Relaxed point defects in Ba2Pd9Sb3 (C2/c)

Each is one defect in a periodic cell, named by the atoms that it adds and removes. Nearby atoms may have rearranged, and its site needn't be the most stable one. Unless it was free, the lattice is the bulk crystal's, which may come from another functional.

One interstitial H atom (Ba8HPd36Sb12), relaxed in r2SCAN with the lattice free:
57
Lattice="-0.0197 8.0671 0.0161 -7.0875 -20.1503 -0.0381 -2.6823 -20.1211 19.7652" pbc="T T T"
Sb -3.539 -10.065 -0.011
Sb -1.195 1.991 0.014
Pd -1.202 -3.359 0.099
Pd -3.606 -4.695 0.555
Pd -1.207 -0.634 0.698
Pd -6.919 -14.624 2.45
Ba -5.907 -11.355 2.397
Ba -3.681 -7.307 2.458
Pd -1.284 -4.972 2.493
Pd -2.685 -2.569 2.508
Pd -1.268 -0.697 4.223
Pd -6.011 -16.756 4.312
Pd -3.653 -12.751 4.819
Sb -5.998 -14.09 4.922
Sb -3.679 -9.972 4.885
Sb -1.24 -6.144 4.868
Pd -1.293 -3.382 5.144
Pd -5.992 -19.446 5.445
Pd -3.609 -7.382 5.629
H -1.764 -3.645 6.877
Pd -3.469 -11.058 7.327
Pd -2.151 -5.426 7.339
Ba -6.035 -16.815 7.406
Pd -5.026 -13.504 7.367
Ba -1.164 -0.661 7.402
Pd -3.616 -15.418 9.099
Pd -8.325 -23.459 9.259
Pd -3.631 -12.697 9.747
Sb -8.379 -26.151 9.845
Sb -5.997 -22.151 9.848
Pd -6.036 -19.429 9.934
Sb -3.663 -9.978 9.853
Pd -8.414 -28.844 10.421
Pd -6.028 -16.703 10.56
Ba -8.493 -31.458 12.323
Pd -7.499 -26.672 12.331
Pd -6.069 -21.055 12.32
Pd -4.634 -18.595 12.322
Ba -3.64 -15.329 12.302
Pd -6.105 -24.774 14.086
Pd -3.728 -12.71 14.236
Pd -6.111 -19.432 14.732
Sb -8.497 -26.104 14.799
Sb -6.122 -22.155 14.783
Sb -3.756 -18.089 14.807
Pd -8.507 -28.832 14.862
Pd -3.802 -15.398 15.385
Pd -8.491 -31.555 15.494
Ba -6.101 -24.87 17.248
Pd -7.094 -29.667 17.252
Pd -8.537 -27.211 17.258
Ba -3.873 -20.85 17.3
Pd -2.877 -17.58 17.293
Pd -8.583 -31.558 18.997
Pd -6.188 -27.5 19.136
Pd -8.588 -28.837 19.648
Sb -8.6 -34.184 19.711

One interstitial F atom (Ba12FPd54Sb18), relaxed in r2SCAN with the lattice free:
85
Lattice="4.9722 0.0011 -10.0248 9.2443 0.0161 9.9364 12.066 -12.1192 -10.075" pbc="T T T"
Sb 15.767 -10.119 -15.116
Pd 13.369 -8.777 -14.795
Pd 18.075 -11.454 -14.503
Pd 20.414 -11.195 -12.647
Pd 14.751 -9.653 -12.557
Ba 17.96 -8.813 -12.585
Pd 11.887 -9.651 -12.521
Pd 13.294 -7.151 -12.538
Ba 10.88 -4.799 -12.544
Pd 13.258 -11.506 -10.762
Pd 22.757 -11.485 -10.758
Pd 15.659 -7.42 -10.668
Pd 8.568 -3.394 -10.64
Sb 20.326 -10.09 -10.187
Sb 15.615 -10.113 -10.071
Pd 13.258 -8.774 -10.116
Sb 13.269 -6.031 -10.102
Pd 17.965 -11.443 -9.965
Pd 10.871 -7.379 -9.93
Pd 17.972 -8.713 -9.394
Pd 10.905 -4.648 -9.388
Ba 13.278 -11.427 -7.591
Ba 22.599 -11.328 -7.633
Pd 16.494 -10.589 -7.577
Pd 19.355 -10.592 -7.604
Pd 11.198 -9.046 -7.614
Ba 15.497 -7.352 -7.573
Pd 12.302 -6.469 -7.59
Pd 9.486 -6.341 -7.558
Ba 8.403 -3.311 -7.522
F 22.34 -8.89 -7.293
Pd 17.907 -8.711 -5.853
Pd 10.836 -4.652 -5.724
Pd 3.697 -0.631 -5.708
Pd 13.228 -8.73 -5.644
Pd 6.089 -4.724 -5.609
Pd 10.799 -7.406 -5.267
Pd 17.873 -11.439 -5.196
Sb 17.887 -6.081 -5.153
Sb 15.509 -10.079 -5.08
Sb 20.215 -10.125 -5.056
Sb 13.158 -6.047 -5.071
Sb 10.786 -2.04 -5.072
Sb 8.425 -6.037 -5.008
Pd 15.508 -4.72 -5.012
Sb 6.035 -2.035 -5.034
Pd 8.388 -0.702 -4.946
Pd 20.205 -7.409 -4.557
Pd 22.595 -11.5 -4.453
Pd 13.125 -3.352 -4.486
Pd 15.506 -7.446 -4.393
Pd 8.398 -3.419 -4.327
Ba 17.884 -8.814 -2.691
Pd 14.014 -5.571 -2.578
Pd 16.894 -5.571 -2.634
Ba 10.787 -4.791 -2.574
Pd 15.466 -3.092 -2.611
Pd 9.789 -1.549 -2.568
Pd 6.911 -1.558 -2.535
Ba 13.033 -0.754 -2.549
Ba 3.673 -0.746 -2.543
Pd 15.374 -7.451 -0.829
Pd 8.313 -3.411 -0.76
Pd 15.415 -4.726 -0.237
Pd 8.292 -0.688 -0.177
Sb 20.102 -10.115 -0.122
Sb 13.024 -6.092 -0.058
Sb 17.761 -6.08 -0.132
Sb 10.66 -2.026 -0.062
Sb 15.399 -2.005 -0.118
Pd 13.016 -3.362 0.03
Sb 5.916 -2.043 -0.024
Pd 17.699 -8.783 0.246
Pd 10.617 -4.717 0.521
Pd 3.504 -0.697 0.546
Pd 13.022 -0.627 0.617
Ba 15.453 -7.354 2.365
Pd 12.943 -4.978 2.413
Ba 8.299 -3.274 2.422
Pd 11.545 -2.493 2.434
Pd 14.408 -2.511 2.396
Pd 5.844 -0.955 2.473
Pd 8.205 -0.664 4.357
Pd 12.933 -3.351 4.804
Sb 10.548 -1.991 4.932

One interstitial B atom (BBa12Pd54Sb18), relaxed in r2SCAN with the lattice free:
85
Lattice="4.9835 0 -10.0489 9.3055 0 9.9802 -12.128 -12.1245 10.0832" pbc="T T T"
Pd 2.27 -2.538 -7.526
Pd 3.706 -0.607 -5.926
Sb 1.299 -2.024 -5.003
Pd 1.322 -4.727 -4.923
Pd 8.442 -0.693 -4.921
Ba 3.683 -0.809 -2.591
Pd -0.186 -5.587 -2.461
Pd 1.248 -3.124 -2.519
Pd 6.947 -1.554 -2.543
Pd 3.604 -3.391 -0.594
Pd -3.511 -7.425 -0.539
Pd 8.344 -0.693 -0.186
Pd 1.174 -4.727 -0.115
Sb -1.201 -6.083 0.028
Sb 5.944 -2.066 -0.039
Sb 1.197 -2.024 -0.035
Pd -1.216 -3.324 0.148
Pd 3.542 -0.693 0.493
Pd 5.952 -4.703 0.587
Pd -1.205 -8.729 0.667
Pd 13.08 -0.607 0.819
Ba 8.316 -3.222 2.423
Ba -5.796 -11.472 2.535
Pd -2.659 -10.577 2.521
Ba -3.638 -7.38 2.549
Ba 1.15 -7.38 2.461
Pd 4.276 -6.346 2.465
Pd -1.244 -4.987 2.505
Ba 3.486 -3.222 2.519
Pd 0.227 -2.538 2.488
Pd 5.901 -0.958 2.471
Pd -1.282 -8.729 4.343
Pd 1.119 -4.717 4.386
Pd 5.85 -4.703 4.355
Pd 8.26 -0.693 4.449
Pd -5.985 -8.808 4.521
Pd -1.271 -3.324 4.862
Sb -1.286 -6.083 4.982
Sb 3.414 -6.037 5.046
Sb 5.858 -2.066 4.981
Sb 1.096 -2.043 5.001
Sb -8.441 -10.23 5.142
Sb -3.659 -10.094 5.059
Sb -6.013 -6.078 5.109
Pd 3.45 -8.778 5.218
Pd 1.023 -7.425 5.55
Pd 8.198 -3.391 5.536
Pd -6.089 -11.5 5.649
Pd -3.667 -7.47 5.701
Pd 3.458 -3.417 5.696
Pd -3.735 -11.193 7.53
Pd 1.972 -9.685 7.474
Ba -1.29 -8.831 7.489
Pd 3.409 -7.131 7.495
Pd -2.301 -5.587 7.471
Ba 0.957 -4.803 7.515
Ba 5.861 -4.803 7.476
Pd 4.855 -1.554 7.485
Ba 8.119 -0.809 7.533
Pd -9.442 -9.685 7.585
Ba -6.18 -8.831 7.571
Pd 3.361 -3.417 9.294
Pd -10.919 -11.536 9.406
Pd -1.382 -11.5 9.411
Pd -3.803 -7.47 9.359
Pd 3.368 -8.778 9.773
Sb 0.97 -10.23 9.917
Sb 3.404 -6.037 9.945
Sb -3.811 -10.094 10.001
Sb -1.458 -6.078 9.951
Sb 5.723 -2.043 9.99
Sb -8.55 -10.123 10.062
Pd -6.187 -11.465 10.178
Pd -1.486 -8.808 10.539
Pd 0.987 -7.522 10.483
Pd 5.7 -4.717 10.604
Ba -1.674 -11.472 12.525
Pd -4.811 -10.577 12.539
Pd 0.918 -9.56 12.52
B 0.918 -7.551 12.52
Pd 2.542 -6.346 12.526
Pd 0.848 -7.522 14.556
Pd -6.267 -11.465 14.931
Sb -3.904 -10.123 15.047
Pd -1.535 -11.536 15.703

One interstitial O atom (Ba12OPd54Sb18), relaxed in r2SCAN with the lattice free:
85
Lattice="4.9462 -0.0022 -10.0198 9.2668 -0.0121 9.967 -12.0407 -12.1131 10.0496" pbc="T T T"
Pd 2.282 -2.711 -7.206
Pd 3.675 -0.654 -5.622
Pd 1.283 -4.727 -4.918
Sb 1.282 -2.004 -4.865
Pd 6.895 -1.552 -2.589
Pd -0.18 -5.609 -2.503
Pd 1.241 -3.131 -2.461
Ba 3.689 -0.728 -2.503
Pd -3.513 -7.433 -0.608
Pd 3.588 -3.385 -0.611
Pd 8.236 -0.654 -0.36
Pd 1.181 -4.732 -0.099
Sb -3.556 -10.094 0.03
Sb -1.188 -6.082 0.016
Sb 5.917 -2.052 -0.014
Sb 1.169 -1.997 -0.008
Pd -1.237 -3.338 0.194
Pd 13.034 -0.617 0.531
Pd 5.912 -4.679 0.646
Pd 3.486 -0.686 0.586
Pd -1.198 -8.701 0.685
O 10.006 -1.641 1.646
Ba 8.298 -3.29 2.406
Ba -5.93 -11.389 2.499
Pd -2.687 -10.581 2.535
Ba 1.223 -7.383 2.471
Ba -3.661 -7.315 2.513
Pd 4.442 -6.562 2.484
Pd -1.149 -5.02 2.518
Ba 3.412 -3.334 2.491
Pd 0.15 -2.487 2.503
Pd 5.754 -0.959 2.497
Pd -1.275 -8.718 4.301
Pd 5.824 -4.688 4.258
Pd -5.985 -8.746 4.421
Pd 1.138 -4.732 4.413
Pd 8.218 -0.695 4.421
Sb 5.834 -2.069 4.934
Sb -8.385 -10.124 5.005
Sb -3.664 -10.052 4.999
Sb -1.286 -6.108 4.989
Sb 3.457 -6.048 4.992
Sb 1.078 -2.025 4.97
Pd 3.426 -0.686 4.968
Pd 3.443 -8.77 5.111
Pd -1.23 -3.405 5.059
Pd 8.152 -3.393 5.532
Pd -6.043 -11.436 5.609
Pd 1.043 -7.422 5.575
Pd -3.662 -7.445 5.695
Pd 3.445 -3.414 5.67
Pd -3.674 -11.148 7.435
Ba 5.852 -4.82 7.407
Pd 4.812 -1.501 7.382
Pd 1.972 -9.621 7.499
Ba -6.135 -8.819 7.533
Ba -1.274 -8.822 7.471
Pd 3.416 -7.142 7.48
Pd -2.256 -5.567 7.497
Ba 0.978 -4.79 7.513
Ba 8.086 -0.737 7.463
Pd 3.394 -3.401 9.188
Pd -10.824 -11.471 9.33
Pd -1.354 -11.474 9.327
Pd -3.734 -7.46 9.305
Sb 5.738 -2.055 9.821
Pd 3.355 -8.763 9.887
Sb -3.767 -10.087 9.994
Sb 0.974 -10.119 10.004
Sb -1.397 -6.071 10.004
Sb 3.344 -6.037 9.957
Pd 0.952 -7.4 10.09
Pd -6.165 -11.437 10.221
Pd 5.669 -4.75 10.461
Pd -1.431 -8.781 10.559
Ba -1.505 -11.447 12.496
Pd -4.766 -10.568 12.529
Pd 0.932 -9.035 12.487
Pd 2.365 -6.568 12.46
Pd 0.895 -7.409 14.878
Pd -6.218 -11.437 14.963
Sb -3.851 -10.116 15.012
Sb 3.251 -6.071 14.961
Pd -1.49 -11.494 15.696
Pd -0.101 -9.627 17.494

One interstitial P atom (Ba12PPd54Sb18), relaxed in r2SCAN with the lattice free:
85
Lattice="4.9713 0.0275 -10.0384 9.233 -0.033 9.945 -12.0689 -12.2108 10.1209" pbc="T T T"
Pd 2.291 -2.503 -7.517
Pd 3.696 -0.66 -5.792
Sb 6.058 -1.997 -5.049
Pd 1.304 -4.708 -4.926
Pd 8.401 -0.652 -4.941
Ba 3.704 -0.766 -2.577
Pd -0.172 -5.584 -2.509
Pd 1.252 -3.095 -2.533
Pd 6.926 -1.507 -2.54
Pd -3.615 -7.495 -0.749
Pd 3.583 -3.391 -0.631
Pd 8.299 -0.662 -0.195
Pd 1.187 -4.757 -0.142
Sb 10.645 -2.034 -0.071
Sb -1.224 -6.129 -0.041
Sb 1.174 -2.035 -0.046
Sb 5.919 -2.042 -0.025
Pd -1.209 -3.384 0.125
Sb -3.555 -10.162 0.188
Pd 3.505 -0.692 0.516
Pd 5.904 -4.679 0.625
Pd 13 -0.665 0.637
Pd -1.232 -8.73 0.656
Ba 1.163 -7.397 2.444
Pd 4.45 -6.574 2.412
Ba 8.303 -3.289 2.428
Pd -1.254 -5.025 2.483
Ba 3.453 -3.284 2.457
Pd 0.204 -2.544 2.478
Pd 5.907 -0.934 2.461
Ba -5.874 -11.49 2.567
Pd -2.621 -10.656 2.62
Ba -3.637 -7.379 2.551
Pd 5.845 -4.653 4.203
Pd 1.057 -4.698 4.296
Pd -5.971 -8.798 4.439
Pd -1.259 -8.746 4.37
Pd 8.234 -0.656 4.365
Sb 3.383 -5.997 4.843
Sb -8.367 -10.253 4.938
Pd -1.287 -3.376 4.888
Sb 5.812 -2.031 4.925
Sb 10.537 -2.001 4.947
Sb 1.102 -10.126 5.024
Sb -5.987 -6.068 5.029
Sb -1.303 -6.115 4.992
Sb -3.65 -10.124 5.072
Pd 3.477 -8.77 5.366
Pd 1.04 -7.388 5.539
Pd 8.14 -3.378 5.503
Pd -6.071 -11.514 5.649
Pd 3.425 -3.43 5.613
Pd -3.674 -7.484 5.71
P 5.004 -7.76 6.921
Ba 5.826 -4.685 7.416
Pd -3.685 -11.236 7.548
Ba -6.105 -8.9 7.545
Ba -1.262 -8.857 7.512
Pd -2.296 -5.601 7.497
Ba 0.932 -4.723 7.47
Pd 4.811 -1.538 7.457
Ba 8.045 -0.764 7.471
Pd 1.912 -9.811 7.616
Pd -9.461 -9.898 7.77
Pd 2.937 -7.233 7.757
Pd -3.77 -7.52 9.344
Pd 3.325 -3.436 9.319
Pd -1.382 -11.538 9.433
Pd -10.904 -11.614 9.494
Sb -3.791 -10.147 10.039
Pd 0.928 -7.45 10.006
Sb -1.419 -6.114 9.981
Sb 0.915 -10.248 10.079
Sb 3.3 -6.035 10.076
Pd -6.168 -11.514 10.23
Pd 3.28 -8.878 10.201
Pd 5.653 -4.808 10.519
Pd -1.448 -8.823 10.599
Ba -1.562 -11.476 12.544
Pd 0.967 -9.083 12.473
Pd 2.337 -6.624 12.497
Pd -4.767 -10.641 12.562
Pd 0.899 -7.407 14.837
Pd -6.218 -11.514 15.008
Pd -1.523 -11.587 15.733

One interstitial S atom (Ba12Pd54SSb18), relaxed in r2SCAN with the lattice free:
85
Lattice="4.9666 -0.0428 -10.1536 9.1858 0.0437 10.0404 12.0418 -12.1918 -10.2629" pbc="T T T"
Pd 13.371 -8.888 -15.666
Sb 15.74 -10.271 -15.363
Pd 18.031 -11.551 -14.733
Pd 13.818 -7.355 -13.205
Pd 20.347 -11.224 -12.857
Pd 14.762 -9.924 -12.882
Ba 17.874 -8.858 -12.79
S 11.602 -7.67 -12.283
Pd 13.141 -11.549 -10.946
Pd 22.736 -11.485 -10.891
Pd 8.53 -3.378 -10.769
Pd 13.205 -8.787 -10.731
Pd 15.561 -7.32 -10.734
Sb 20.293 -10.116 -10.396
Sb 15.511 -10.089 -10.293
Pd 17.871 -11.47 -10.237
Sb 8.504 -6.081 -10.198
Sb 6.142 -2.022 -10.183
Sb 10.847 -10.223 -9.96
Pd 10.879 -7.442 -9.928
Sb 13.249 -6.02 -9.891
Pd 17.885 -8.734 -9.656
Pd 10.812 -4.672 -9.52
Pd 19.26 -10.645 -7.935
Ba 22.479 -11.508 -7.825
Pd 16.428 -10.585 -7.793
Ba 13.275 -11.43 -7.715
Pd 9.364 -6.581 -7.69
Ba 8.398 -3.29 -7.664
Pd 10.668 -9.054 -7.571
Ba 15.492 -7.41 -7.629
Pd 12.195 -6.582 -7.516
Pd 17.824 -8.729 -5.869
Pd 10.759 -4.684 -5.753
Pd 3.685 -0.689 -5.831
Pd 13.147 -8.805 -5.723
Pd 6.056 -4.757 -5.726
Pd 17.836 -11.484 -5.495
Sb 20.159 -10.152 -5.506
Sb 8.392 -6.02 -5.285
Sb 15.484 -10.112 -5.187
Sb 17.854 -6.12 -5.179
Pd 10.771 -7.443 -5.128
Sb 13.1 -6.09 -5.084
Sb 6.034 -2.05 -5.123
Sb 10.739 -2.045 -5.132
Pd 15.452 -4.763 -4.995
Pd 8.374 -0.676 -4.949
Pd 22.569 -11.583 -4.699
Pd 20.19 -7.472 -4.719
Pd 8.371 -3.426 -4.514
Pd 13.055 -3.4 -4.488
Pd 15.45 -7.492 -4.441
Pd 21.201 -9.796 -3.141
Ba 17.896 -8.857 -2.693
Pd 16.844 -5.594 -2.663
Pd 13.964 -5.573 -2.609
Ba 10.663 -4.757 -2.573
Ba 5.952 -4.709 -2.56
Pd 15.367 -3.091 -2.625
Pd 6.892 -1.54 -2.592
Pd 9.738 -1.548 -2.61
Ba 3.665 -0.789 -2.588
Ba 12.957 -0.68 -2.585
Pd 15.349 -7.443 -0.9
Pd 8.264 -3.438 -0.616
Pd 15.35 -4.721 -0.235
Pd 8.262 -0.651 -0.246
Sb 12.969 -6.062 -0.101
Sb 10.597 -2 -0.104
Pd 12.969 -3.345 0.007
Sb 5.899 -2.004 -0.041
Pd 17.619 -8.735 0.417
Pd 3.458 -0.615 0.543
Pd 10.628 -4.646 0.663
Pd 12.955 -0.67 0.683
Ba 15.298 -7.329 2.286
Pd 12.932 -4.98 2.426
Pd 11.466 -2.503 2.438
Pd 14.358 -2.489 2.398
Ba 8.211 -3.237 2.526
Pd 5.787 -0.93 2.455
Pd 8.19 -0.681 4.47
Pd 12.868 -3.36 4.784
Sb 10.505 -2.02 5.008

One interstitial N atom (Ba12NPd54Sb18), relaxed in r2SCAN with the lattice free:
85
Lattice="5.006 -0.0204 -10.0972 9.2382 0.0231 9.973 12.1258 -12.1291 -10.1853" pbc="T T T"
Sb 15.802 -10.074 -15.249
Pd 13.462 -8.68 -14.88
Pd 18.139 -11.443 -14.639
Pd 20.501 -11.16 -12.766
Pd 11.934 -9.68 -12.659
Ba 18.022 -8.826 -12.696
Pd 14.795 -9.682 -12.637
Ba 10.793 -4.658 -12.641
Pd 13.237 -7.218 -12.482
Pd 22.846 -11.487 -10.915
Pd 13.329 -11.513 -10.842
Pd 15.717 -7.434 -10.757
Pd 8.617 -3.366 -10.595
Pd 10.951 -7.44 -10.414
Sb 20.435 -10.078 -10.269
Sb 15.696 -10.116 -10.154
Sb 13.355 -5.982 -10.185
Pd 18.046 -11.435 -10.067
Pd 13.327 -8.796 -10.104
Sb 6.213 -2.041 -10.105
Pd 11.005 -4.685 -9.573
Pd 18.07 -8.695 -9.496
Pd 9.593 -6.7 -8.127
Ba 22.696 -11.364 -7.775
Pd 11.015 -9.134 -7.793
Pd 12.433 -6.685 -7.806
Ba 13.34 -11.422 -7.672
Pd 16.574 -10.593 -7.671
Pd 19.461 -10.55 -7.741
Ba 15.564 -7.368 -7.677
Ba 8.458 -3.467 -7.511
N 9.446 -5.869 -6.296
Pd 17.944 -8.713 -5.991
Pd 13.198 -8.758 -5.681
Pd 6.014 -4.672 -5.655
Pd 10.99 -4.606 -5.723
Pd 3.688 -0.569 -5.729
Pd 10.763 -7.37 -5.645
Pd 17.959 -11.415 -5.33
Sb 17.911 -6.084 -5.288
Sb 15.544 -10.073 -5.169
Sb 20.34 -10.08 -5.242
Sb 13.214 -6.079 -5.208
Pd 15.541 -4.71 -5.172
Sb 6.048 -1.982 -5.077
Sb 10.817 -2.018 -5.125
Pd 8.422 -0.679 -4.94
Pd 20.174 -7.437 -4.699
Sb 8.134 -5.936 -4.675
Pd 22.661 -11.437 -4.584
Pd 15.523 -7.456 -4.494
Pd 13.189 -3.354 -4.549
Pd 8.328 -3.339 -4.208
Ba 17.921 -8.849 -2.788
Pd 16.863 -5.576 -2.83
Pd 14.033 -5.587 -2.69
Pd 15.487 -3.077 -2.701
Ba 10.838 -4.779 -2.616
Pd 9.822 -1.515 -2.595
Ba 13.081 -0.77 -2.613
Pd 6.872 -1.429 -2.527
Ba 3.663 -0.724 -2.542
Pd 15.432 -7.466 -0.852
Pd 8.328 -3.368 -0.83
Sb 17.768 -6.068 -0.42
Pd 15.44 -4.72 -0.376
Sb 20.173 -10.172 -0.239
Pd 8.324 -0.656 -0.192
Sb 13.079 -6.077 -0.119
Sb 10.68 -2.02 -0.093
Pd 13.061 -3.35 0.019
Sb 5.936 -2.018 -0.002
Pd 17.817 -8.804 0.276
Pd 10.672 -4.696 0.478
Pd 3.52 -0.68 0.6
Pd 13.047 -0.643 0.599
Ba 15.583 -7.283 2.327
Pd 12.957 -4.957 2.367
Ba 8.31 -3.288 2.403
Pd 11.552 -2.455 2.41
Pd 14.424 -2.48 2.394
Pd 5.883 -0.94 2.484
Pd 8.218 -0.633 4.346
Pd 12.907 -3.28 4.772
Sb 10.543 -1.935 4.927

One interstitial Al atom (AlBa12Pd54Sb18), relaxed in r2SCAN with the lattice free:
85
Lattice="4.9147 0.0543 -10.0437 9.2684 0.0271 10.0209 11.938 -12.083 -10.0237" pbc="T T T"
Ba 18.1 -11.564 -17.499
Sb 15.615 -10.061 -15.185
Pd 13.253 -8.686 -14.928
Pd 17.874 -11.366 -14.412
Pd 20.198 -11.074 -12.561
Pd 14.609 -9.645 -12.615
Ba 17.79 -8.695 -12.581
Pd 13.1 -6.933 -12.621
Ba 10.767 -4.664 -12.573
Al 13.062 -8.664 -10.925
Pd 22.543 -11.368 -10.699
Pd 13.083 -11.267 -10.649
Pd 15.33 -7.405 -10.576
Pd 8.475 -3.331 -10.641
Sb 20.193 -9.966 -10.089
Sb 13.161 -5.825 -10.084
Sb 15.482 -10.049 -10.005
Pd 17.806 -11.369 -9.935
Pd 10.998 -7.489 -9.948
Pd 17.811 -8.589 -9.457
Pd 10.771 -4.653 -9.423
Pd 13.416 -8.813 -8.57
Ba 22.451 -11.323 -7.564
Pd 19.183 -10.498 -7.622
Pd 10.769 -9.052 -7.592
Pd 9.364 -6.528 -7.612
Pd 12.227 -6.451 -7.564
Ba 8.336 -3.279 -7.554
Pd 16.336 -10.365 -7.501
Ba 15.59 -7.03 -7.45
Pd 13.142 -8.719 -5.72
Pd 17.78 -8.604 -5.689
Pd 10.73 -4.613 -5.744
Pd 3.63 -0.627 -5.723
Pd 6.028 -4.701 -5.646
Pd 10.74 -7.381 -5.279
Pd 17.722 -11.365 -5.21
Sb 20.098 -10.034 -5.167
Sb 8.354 -6.007 -5.134
Sb 10.698 -1.968 -5.084
Sb 15.379 -10.015 -4.994
Sb 13.063 -6.002 -5.041
Sb 17.838 -5.982 -5.011
Sb 5.98 -2.033 -4.991
Pd 15.424 -4.658 -4.892
Pd 8.313 -0.636 -4.88
Pd 20.129 -7.334 -4.471
Pd 13.026 -3.304 -4.502
Pd 22.467 -11.407 -4.405
Pd 8.341 -3.391 -4.371
Pd 15.389 -7.387 -4.314
Pd 20.935 -9.598 -2.636
Ba 17.765 -8.767 -2.575
Ba 10.715 -4.734 -2.578
Ba 3.591 -0.729 -2.564
Pd 13.943 -5.52 -2.529
Pd 16.804 -5.523 -2.531
Pd 15.389 -3.027 -2.549
Pd 6.829 -1.458 -2.502
Pd 9.721 -1.498 -2.544
Ba 12.975 -0.687 -2.544
Pd 8.231 -3.311 -0.762
Pd 15.328 -7.412 -0.727
Pd 8.252 -0.624 -0.153
Sb 17.725 -6.019 -0.068
Pd 15.366 -4.681 -0.134
Sb 15.334 -1.944 -0.083
Sb 19.922 -10.162 -0.027
Sb 12.962 -6.035 -0.047
Sb 5.852 -2.018 0.014
Sb 10.619 -1.973 -0.029
Pd 12.966 -3.317 0.088
Pd 17.67 -8.68 0.498
Pd 10.586 -4.675 0.497
Pd 3.439 -0.668 0.488
Pd 12.994 -0.6 0.628
Ba 15.344 -7.319 2.438
Ba 8.237 -3.225 2.446
Pd 13.058 -4.94 2.468
Pd 11.502 -2.484 2.482
Pd 14.375 -2.464 2.473
Pd 5.731 -0.884 2.476
Pd 8.191 -0.654 4.421
Pd 12.893 -3.328 4.856
Sb 10.511 -1.974 4.991

One interstitial Co atom (Ba12CoPd54Sb18, net moment 2.2 μB), relaxed in r2SCAN with the lattice free:
85
Lattice="4.9166 0.0306 -10.0747 9.2363 0.0454 10.0339 11.929 -12.0796 -10.0902" pbc="T T T"
Sb 15.552 -10.058 -15.053
Pd 13.178 -8.679 -14.949
Pd 17.859 -11.357 -14.534
Pd 20.031 -11.093 -12.593
Pd 14.558 -9.523 -12.594
Ba 17.822 -8.705 -12.57
Pd 13.09 -7.006 -12.581
Pd 10.339 -7.265 -11.689
Pd 13.124 -11.42 -10.756
Pd 22.605 -11.339 -10.599
Pd 15.522 -7.315 -10.621
Pd 8.537 -3.303 -10.572
Pd 13.048 -8.648 -10.322
Sb 15.449 -9.997 -10.097
Sb 20.222 -9.978 -10.094
Sb 8.483 -6.009 -10.093
Sb 13.165 -5.941 -10.062
Sb 6.121 -1.967 -10.095
Pd 17.81 -11.333 -10.018
Sb 10.767 -10.089 -10.029
Pd 17.838 -8.609 -9.377
Pd 10.806 -4.709 -9.399
Co 10.972 -7.388 -9.305
Ba 13.084 -11.327 -7.589
Pd 16.34 -10.481 -7.621
Pd 19.217 -10.487 -7.622
Ba 22.449 -11.281 -7.547
Ba 15.372 -7.242 -7.542
Pd 9.318 -6.398 -7.516
Ba 8.364 -3.226 -7.516
Pd 10.659 -9.018 -7.433
Pd 12.208 -6.378 -7.4
Pd 17.763 -8.623 -5.841
Pd 6.028 -4.683 -5.686
Pd 10.695 -4.597 -5.688
Pd 3.629 -0.599 -5.688
Pd 13.015 -8.668 -5.648
Pd 17.728 -11.344 -5.283
Sb 15.303 -10.039 -5.134
Sb 20.092 -10.01 -5.109
Pd 10.661 -7.325 -5.105
Sb 17.772 -6.02 -5.104
Sb 5.99 -1.941 -5.077
Sb 8.298 -5.978 -4.969
Sb 10.716 -1.957 -5.049
Sb 13.063 -5.978 -4.908
Pd 8.341 -0.615 -4.881
Pd 15.435 -4.669 -4.846
Pd 13.029 -3.284 -4.471
Pd 22.419 -11.392 -4.37
Pd 15.373 -7.431 -4.427
Pd 20.014 -7.315 -4.41
Pd 8.335 -3.342 -4.358
Ba 17.546 -9.072 -2.694
Pd 20.916 -9.548 -2.579
Pd 16.853 -5.72 -2.576
Ba 5.823 -4.5 -2.579
Pd 13.99 -5.517 -2.457
Ba 10.694 -4.695 -2.514
Pd 15.527 -3.064 -2.526
Pd 6.87 -1.518 -2.507
Pd 9.731 -1.452 -2.527
Ba 3.651 -0.689 -2.501
Ba 12.988 -0.703 -2.498
Pd 15.345 -7.405 -0.667
Pd 8.243 -3.363 -0.648
Pd 15.375 -4.656 -0.15
Pd 8.275 -0.626 -0.13
Sb 12.969 -6.026 0.015
Sb 10.613 -1.962 -0.017
Pd 12.972 -3.3 0.13
Sb 5.91 -1.996 0.051
Pd 17.768 -8.591 0.453
Pd 10.581 -4.65 0.6
Pd 3.497 -0.618 0.603
Pd 12.987 -0.574 0.674
Ba 15.373 -7.29 2.477
Pd 12.949 -4.929 2.493
Ba 8.276 -3.245 2.517
Pd 11.501 -2.412 2.504
Pd 14.372 -2.429 2.462
Pd 5.854 -0.9 2.498
Pd 8.202 -0.627 4.471
Pd 12.893 -3.3 4.846
Sb 10.524 -1.961 5.066
